Relaxed structures from a DFT study of gaseous MnI(CO)3; name: tricarbonyliodomanganese

They can include metastable forms and fragments. An ion may have rearranged or come apart. Learned potentials proposed many of the starting structures.

The neutral form of MnI(CO)3 (3 C, 1 I, 1 Mn and 3 O atoms, singlet), relaxed in ωB97X-D3(BJ):
8
pbc="F F F"
Mn -0.111 -0.502 -0.476
I -0.389 -2.231 -2.164
C -1.432 0.511 0.245
O -2.273 1.137 0.684
C 0.617 -0.779 1.162
O 1.078 -0.972 2.183
C 0.927 0.963 -0.728
O 1.583 1.873 -0.906

The cation of MnI(CO)3 (3 C, 1 I, 1 Mn and 3 O atoms, charge +1, sextet), relaxed in ωB97X-D3(BJ):
8
pbc="F F F"
Mn -0.06 -0.285 -0.252
I -0.376 -2.094 -1.908
C -2.067 0.685 0.292
O -3.098 1.07 0.469
C 0.906 -1.104 1.664
O 1.377 -1.623 2.53
C 1.321 1.326 -1.125
O 1.997 2.025 -1.669

The anion of MnI(CO)3 (3 C, 1 I, 1 Mn and 3 O atoms, charge -1, doublet), relaxed in ωB97X-D3(BJ):
8
pbc="F F F"
Mn -0.354 -0.124 -0.551
I -1.802 -1.024 -2.454
C 0.543 1.376 -0.264
O 1.127 2.36 -0.082
C 1.113 -1.073 -0.12
O 2.032 -1.666 0.258
C -1.126 0.041 1.065
O -1.532 0.11 2.147
